Relaxed crystal structures

Al2SeO6 (P321), relaxed in HSE06:
{"group": "P321", "cell": {"a": 7.99, "c": 4.311}, "sites": [["Se", "1a", 0, 0, 0], ["Se", "2d", "1/3", "2/3", 0.5133], ["Al", "3e", 0.3588, 0, 0], ["Al", "3f", 0.6942, 0, 0.5], ["O", "6g", 0.1164, 0.9025, 0.7769], ["O", "6g", 0.4228, 0.5429, 0.7403], ["O", "6g", 0.2314, 0.7788, 0.2851]]}

Al2SeO6 (P21212), relaxed in HSE06:
{"group": "P2_12_12", "cell": {"a": 4.625, "b": 4.305, "c": 7.993}, "sites": [["Se", "2a", 0, 0, 0.756], ["Al", "2a", 0, 0, 0.1048], ["Al", "2b", 0, 0.5, 0.44], ["O", "4c", 0.3165, 0.2357, 0.7389], ["O", "4c", 0.8408, 0.2204, 0.9155], ["O", "4c", 0.8333, 0.2237, 0.5938]]}

B2SO6 (C2), relaxed in HSE06:
{"group": "C2", "cell": {"a": 7.73, "b": 4.374, "c": 4.909, "beta": 89.33}, "sites": [["S", "2a", 0, 0.46, 0], ["B", "4c", 0.2358, 0.7725, 0.6332], ["O", "4c", 0.1342, 0.2609, 0.1107], ["O", "4c", 0.0662, 0.6587, 0.7807], ["O", "4c", 0.2932, 0.5717, 0.4378]]}

B2SO6 (Ibam), relaxed in HSE06:
{"group": "Ibam", "cell": {"a": 4.452, "b": 9.65, "c": 8.155}, "sites": [["B", "8j", 0.1141, 0.1842, 0], ["S", "4a", 0, 0, 0.25], ["O", "8j", 0.1928, 0.7951, 0], ["O", "16k", 0.2019, 0.0855, 0.1487]]}

Ti2GeO6 (P42/mnm), relaxed in HSE06:
{"group": "P4_2/mnm", "cell": {"a": 4.523, "c": 8.778}, "sites": [["Ge", "2a", 0, 0, 0], ["Ti", "4e", 0, 0, 0.3345], ["O", "4f", 0.3009, 0.3009, 0], ["O", "8j", 0.3079, 0.3079, 0.3382]]}

MnTi2O6 (P42/mnm), relaxed in HSE06:
{"group": "P4_2/mnm", "cell": {"a": 4.516, "c": 8.743}, "sites": [["Mn", "2a", 0, 0, 0], ["Ti", "4e", 0, 0, 0.3329], ["O", "4f", 0.2993, 0.2993, 0], ["O", "8j", 0.3081, 0.3081, 0.337]]}

Mn2TiO6 (P42/mnm), relaxed in HSE06:
{"group": "P4_2/mnm", "cell": {"a": 4.447, "c": 8.651}, "sites": [["Ti", "2a", 0, 0, 0], ["Mn", "4e", 0, 0, 0.3332], ["O", "4f", 0.312, 0.312, 0], ["O", "8j", 0.302, 0.302, 0.3306]]}

CrTi2O6 (P42/mnm), relaxed in HSE06:
{"group": "P4_2/mnm", "cell": {"a": 4.514, "c": 8.801}, "sites": [["Cr", "2a", 0, 0, 0], ["Ti", "4e", 0, 0, 0.3311], ["O", "4f", 0.297, 0.297, 0], ["O", "8j", 0.3054, 0.3054, 0.3357]]}

MnTi2O6 (Pbcn), relaxed in HSE06:
{"group": "Pbcn", "cell": {"a": 13.344, "b": 5.401, "c": 4.861}, "sites": [["Mn", "4c", 0, 0.1442, 0.25], ["Ti", "8d", 0.3357, 0.1653, 0.2284], ["O", "8d", 0.0871, 0.3771, 0.4073], ["O", "8d", 0.4256, 0.3878, 0.4217], ["O", "8d", 0.7589, 0.3822, 0.4291]]}

MnTi2O6 (I41/amd), relaxed in HSE06:
{"group": "I4_1/amd", "origin": 1, "cell": {"a": 3.73, "c": 28.27}, "sites": [["Mn", "4a", 0, 0, 0], ["Ti", "8e", 0, 0, 0.3318], ["O", "8e", 0, 0, 0.0661], ["O", "8e", 0, 0, 0.2624], ["O", "8e", 0, 0, 0.4022]]}
